Relaxed structures: Fm-3m Cu(100) on Pbcn MgTe2O5(001)

12 cells of Cu(100) on 1 of MgTe2O5(001), with [010] along [100]; the film is strained by +1.1% and −1.1% in the plane and +0.1% along its normal. The learned potential PET-MAD placed the film on the substrate, for up to three pairs of terminations. DFT then relaxed up to 6 Å on each side of the interface, with the rest of the substrate held and the rest of the film rigid, and the same atoms of each slab alone.

The interface (Cu84Mg14O70Te28), relaxed in r2SCAN+rVV10:
196
Lattice="7.2171 0 0 0 10.5865 0 0 0 48" pbc="T T F"
Te 6.075 3.821 7.381
Te 4.749 9.116 7.379
O 4.499 4.698 7.724
O 6.326 9.992 7.721
O 5.9 2.233 8.374
O 4.917 7.529 8.372
O 0.078 4.672 8.599
O 3.526 9.963 8.598
Mg 0.074 0.663 8.918
Mg 3.531 5.957 8.918
O 1.459 2.101 9.129
O 2.141 7.391 9.134
O 2.524 4.588 9.963
O 1.083 9.883 9.965
Te 0.975 3.573 10.144
Te 2.631 8.864 10.146
Te 4.531 1.651 10.237
Te 6.293 6.943 10.237
O 6.136 0.743 10.573
O 4.688 6.036 10.575
O 4.928 3.147 11.307
O 5.9 8.439 11.31
O 3.588 0.653 11.696
Mg 3.588 4.689 11.727
O 0.022 5.948 11.694
Mg 0.018 9.984 11.727
O 2.184 3.142 12.118
O 1.425 8.435 12.118
O 1.075 0.698 12.901
O 2.534 5.991 12.901
Te 2.648 1.641 13.162
Te 6.257 3.653 13.231
Te 0.96 6.934 13.162
Te 4.569 8.946 13.231
O 4.683 4.596 13.492
O 6.142 9.889 13.492
O 5.841 2.166 14.286
O 4.985 7.459 14.286
Mg 0 0.598 14.681
O 0 4.642 14.681
Mg 3.609 5.891 14.681
O 3.609 9.936 14.681
O 1.376 2.166 15.076
O 2.232 7.459 15.076
O 2.534 4.596 15.871
O 1.075 9.889 15.871
Te 0.96 3.653 16.131
Te 2.648 8.946 16.131
Te 4.569 1.641 16.201
Te 6.257 6.934 16.201
O 6.142 0.698 16.461
O 4.683 5.991 16.461
O 4.985 3.128 17.256
O 5.841 8.421 17.256
O 3.609 0.651 17.651
Mg 3.609 4.695 17.651
O 0 5.944 17.651
Mg 0 9.989 17.651
O 2.232 3.128 18.046
O 1.376 8.421 18.046
O 1.075 0.698 18.84
O 2.534 5.991 18.84
Te 2.648 1.641 19.101
Te 0.96 6.934 19.101
Te 6.257 3.653 19.17
Te 4.569 8.946 19.17
O 4.683 4.596 19.431
O 6.142 9.889 19.431
O 5.841 2.166 20.226
O 4.985 7.459 20.226
Mg 0 0.598 20.621
O 0 4.642 20.621
Mg 3.609 5.891 20.621
O 3.609 9.936 20.621
O 1.376 2.166 21.016
O 2.232 7.459 21.016
O 2.534 4.596 21.81
O 1.075 9.889 21.81
Te 4.569 1.641 22.14
Te 0.96 3.653 22.071
Te 6.257 6.934 22.14
Te 2.648 8.946 22.071
O 6.146 0.693 22.392
O 4.679 5.986 22.391
O 5.021 3.124 23.214
O 5.803 8.417 23.213
O 3.642 0.638 23.583
Mg 3.599 4.691 23.58
O 7.181 5.931 23.584
Mg 0.007 9.982 23.579
O 2.279 3.103 23.959
O 1.328 8.398 23.96
O 1.139 0.678 24.768
O 2.467 5.971 24.772
Te 2.715 1.644 25.052
Te 6.212 3.595 25.136
Te 0.891 6.938 25.053
Te 4.609 8.887 25.138
O 4.651 4.578 25.371
O 6.171 9.869 25.372
O 5.797 2.138 26.19
O 5.024 7.431 26.194
Mg 7.165 0.693 26.402
Mg 3.655 5.985 26.405
O 7.157 4.741 26.634
O 3.662 10.034 26.633
O 1.369 2.337 26.789
O 2.234 7.631 26.791
O 2.652 4.863 27.78
O 0.946 10.159 27.778
Te 1.083 3.838 27.875
Te 2.516 9.135 27.877
Cu 2.755 5.191 29.978
Cu 0.805 10.478 29.974
Cu 2.694 1.612 30.148
Cu 4.494 3.355 30.142
Cu 6.278 8.649 30.143
Cu 6.23 1.608 30.159
Cu 0.833 3.317 30.235
Cu 6.281 5.131 30.161
Cu 0.861 6.906 30.15
Cu 4.544 6.903 30.165
Cu 2.72 8.607 30.24
Cu 4.493 10.425 30.153
Cu 0.871 1.554 31.867
Cu 4.463 1.599 31.888
Cu 2.679 3.395 31.856
Cu 6.268 3.365 31.909
Cu 0.894 5.136 31.879
Cu 4.47 5.123 31.866
Cu 2.684 6.846 31.871
Cu 6.309 6.894 31.892
Cu 0.874 8.689 31.858
Cu 4.505 8.661 31.911
Cu 2.661 10.43 31.878
Cu 6.302 10.418 31.863
Cu 2.674 1.606 33.677
Cu 6.283 1.589 33.677
Cu 0.873 3.353 33.661
Cu 4.474 3.365 33.675
Cu 2.677 5.127 33.684
Cu 6.287 5.131 33.676
Cu 0.879 6.899 33.678
Cu 4.487 6.883 33.678
Cu 2.68 8.647 33.661
Cu 6.297 8.659 33.676
Cu 0.876 10.422 33.684
Cu 4.484 10.425 33.676
Cu 0.874 1.598 35.456
Cu 4.483 1.598 35.456
Cu 2.679 3.362 35.456
Cu 6.287 3.362 35.456
Cu 0.874 5.127 35.456
Cu 4.483 5.127 35.456
Cu 2.679 6.891 35.456
Cu 6.287 6.891 35.456
Cu 0.874 8.656 35.456
Cu 4.483 8.656 35.456
Cu 2.679 10.42 35.456
Cu 6.287 10.42 35.456
Cu 2.679 1.599 37.212
Cu 6.287 1.599 37.212
Cu 0.875 3.363 37.212
Cu 4.483 3.363 37.212
Cu 2.679 5.128 37.212
Cu 6.287 5.128 37.212
Cu 0.875 6.892 37.212
Cu 4.483 6.892 37.212
Cu 2.679 8.657 37.212
Cu 6.287 8.657 37.212
Cu 0.875 10.421 37.212
Cu 4.483 10.421 37.212
Cu 0.872 1.598 38.991
Cu 4.48 1.598 38.991
Cu 2.676 3.362 38.991
Cu 6.284 3.362 38.991
Cu 0.872 5.127 38.991
Cu 4.48 5.127 38.991
Cu 2.676 6.891 38.991
Cu 6.284 6.891 38.991
Cu 0.872 8.655 38.991
Cu 4.48 8.655 38.991
Cu 2.676 10.42 38.991
Cu 6.284 10.42 38.991
Cu 2.676 1.597 40.71
Cu 6.284 1.597 40.71
Cu 0.871 3.361 40.71
Cu 4.48 3.361 40.71
Cu 2.676 5.126 40.71
Cu 6.284 5.126 40.71
Cu 0.871 6.89 40.71
Cu 4.48 6.89 40.71
Cu 2.676 8.655 40.71
Cu 6.284 8.655 40.71
Cu 0.871 10.419 40.71
Cu 4.48 10.419 40.71

The strained slab of Fm-3m Cu(100) alone (Cu84), relaxed in r2SCAN+rVV10:
84
Lattice="7.2171 0 0 0 10.5865 0 0 0 24" pbc="T T F"
Cu 2.673 1.594 6.714
Cu 6.282 1.593 6.714
Cu 0.869 3.358 6.714
Cu 4.477 3.357 6.714
Cu 2.673 5.122 6.715
Cu 6.281 5.123 6.714
Cu 0.869 6.885 6.715
Cu 4.477 6.887 6.715
Cu 2.672 8.65 6.714
Cu 6.282 8.649 6.713
Cu 0.869 10.416 6.713
Cu 4.477 10.415 6.712
Cu 0.869 1.593 8.438
Cu 4.477 1.592 8.438
Cu 2.674 3.357 8.439
Cu 6.281 3.357 8.438
Cu 0.869 5.122 8.439
Cu 4.478 5.122 8.438
Cu 2.674 6.887 8.439
Cu 6.282 6.886 8.439
Cu 0.869 8.651 8.438
Cu 4.477 8.652 8.438
Cu 2.673 10.415 8.437
Cu 6.282 10.414 8.437
Cu 2.674 1.592 10.227
Cu 6.282 1.593 10.226
Cu 0.869 3.357 10.227
Cu 4.478 3.357 10.227
Cu 2.674 5.122 10.227
Cu 6.282 5.122 10.227
Cu 0.87 6.886 10.227
Cu 4.478 6.886 10.227
Cu 2.674 8.651 10.227
Cu 6.282 8.651 10.227
Cu 0.869 10.415 10.227
Cu 4.479 10.415 10.227
Cu 0.87 1.593 12.002
Cu 4.479 1.593 12.002
Cu 2.675 3.357 12.002
Cu 6.283 3.357 12.002
Cu 0.87 5.122 12.002
Cu 4.479 5.122 12.002
Cu 2.675 6.886 12.002
Cu 6.283 6.886 12.002
Cu 0.87 8.65 12.002
Cu 4.479 8.65 12.002
Cu 2.675 10.415 12.002
Cu 6.283 10.415 12.002
Cu 2.675 1.594 13.758
Cu 6.283 1.594 13.758
Cu 0.87 3.358 13.758
Cu 4.479 3.358 13.758
Cu 2.675 5.122 13.758
Cu 6.283 5.122 13.758
Cu 0.87 6.887 13.758
Cu 4.479 6.887 13.758
Cu 2.675 8.651 13.758
Cu 6.283 8.651 13.758
Cu 0.87 10.416 13.758
Cu 4.479 10.416 13.758
Cu 0.868 1.592 15.537
Cu 4.476 1.592 15.537
Cu 2.672 3.357 15.537
Cu 6.28 3.357 15.537
Cu 0.868 5.121 15.537
Cu 4.476 5.121 15.537
Cu 2.672 6.886 15.537
Cu 6.28 6.886 15.537
Cu 0.868 8.65 15.537
Cu 4.476 8.65 15.537
Cu 2.672 10.415 15.537
Cu 6.28 10.415 15.537
Cu 2.672 1.592 17.256
Cu 6.28 1.592 17.256
Cu 0.867 3.356 17.256
Cu 4.476 3.356 17.256
Cu 2.672 5.121 17.256
Cu 6.28 5.121 17.256
Cu 0.867 6.885 17.256
Cu 4.476 6.885 17.256
Cu 2.672 8.649 17.256
Cu 6.28 8.649 17.256
Cu 0.867 10.414 17.256
Cu 4.476 10.414 17.256
